Relaxed point defects in Ba2PtO3 (Immm)

Each is one defect in a periodic cell, named by the atoms that it adds and removes. Nearby atoms may have rearranged, and its site needn't be the most stable one. Unless it was free, the lattice is the bulk crystal's, which may come from another functional.

One Ba vacancy (Ba29O45Pt15), relaxed in r2SCAN+rVV10:
89
Lattice="-12.1979 0 0 6.0989 9.6832 -6.6206 0 -19.3664 0" pbc="T T T"
O -4.07 -6.055 -6.558
O 0 -5.98 -6.606
Pt -6.094 -5.814 -6.615
Pt -2.043 -5.816 -6.612
O -4.069 -2.058 -6.571
O 4.067 2.115 -6.56
O -4.075 5.638 -6.612
Pt -6.107 5.85 -6.609
Pt 2.045 5.863 -6.612
O 0 9.53 -6.596
O 0.008 -2.227 -6.517
O -0.01 2.165 -6.515
O 4.068 6.105 -6.532
Ba -0.001 -0.01 -4.875
Ba 0.004 -11.642 -4.675
O -6.099 -9.662 -4.722
Ba -0.007 -7.806 -4.672
Ba -4.055 -3.929 -4.679
Ba -0.003 -3.949 -4.659
Ba 4.053 -3.808 -4.691
Ba -4.051 -0.06 -4.691
Ba 4.048 0.072 -4.692
Ba -4.062 3.823 -4.691
Ba 0 3.904 -4.666
Ba 4.056 3.959 -4.674
Ba -4.127 -11.623 -4.628
Ba 4.148 -11.479 -4.594
O -2.056 -9.682 -4.575
O 2.054 -9.666 -4.574
Ba -4.138 -7.851 -4.612
Ba 4.117 -7.715 -4.636
O -6.106 -5.784 -4.572
O -2.033 -5.818 -4.555
O 2.042 -5.816 -4.568
O -6.114 -1.94 -4.572
O -2.016 -1.933 -4.573
O 2.033 -1.911 -4.583
O -2.041 1.915 -4.587
O 2.02 1.934 -4.578
O -6.089 1.953 -4.57
O -6.091 5.81 -4.562
O -2.04 5.838 -4.57
O 2.023 5.84 -4.555
O -0.001 0.018 -2.179
O -4.062 -15.508 -2.058
O -3.993 -11.764 -2.052
O 0.008 -11.601 -2.059
O -0.017 -7.752 -2.057
O -8.222 -7.604 -2.054
O -8.158 -3.836 -2.058
O -8.124 0.007 -2.064
O -4.076 0.014 -2.063
O -8.151 -15.519 -2.048
O 0.015 -15.516 -2.043
O -8.211 -11.802 -2.04
O -3.971 -7.567 -2.045
O -4.028 -3.817 -2.048
O -0.019 -3.826 -2.039
Ba -10.187 -1.972 -1.971
Ba -2.014 -1.848 -1.956
Ba -10.181 1.875 -1.96
Ba -2.017 1.998 -1.975
Ba -10.171 -13.612 -1.912
Ba -6.093 -13.532 -1.933
Ba -2.016 -13.505 -1.94
Ba -10.058 -9.742 -1.929
Ba -2.143 -9.617 -1.932
Ba -6.107 -5.888 -1.944
Ba -10.188 -5.846 -1.936
Ba -2.03 -5.733 -1.913
Ba -6.102 -1.978 -1.94
Ba -6.099 1.906 -1.937
O -6.098 -3.991 -0.053
Pt -0.001 0.022 -0.102
Pt -4.057 -19.346 -0.012
O -2.03 -19.125 -0.034
Pt -4.06 -15.501 -0.002
O -2.028 -15.297 -0.005
Pt -8.111 -11.68 -0.018
Pt -4.074 -11.659 -0.028
Pt -0.01 -11.617 -0.01
O -2.039 -11.395 -0.003
O -10.168 -7.957 -0.003
Pt -8.134 -7.71 -0.03
Pt -4.078 -7.694 -0.022
Pt 0.002 -7.738 -0.009
Pt -8.144 -3.823 -0.002
O -10.171 -0.197 -0.033
Pt -8.143 0.021 -0.013
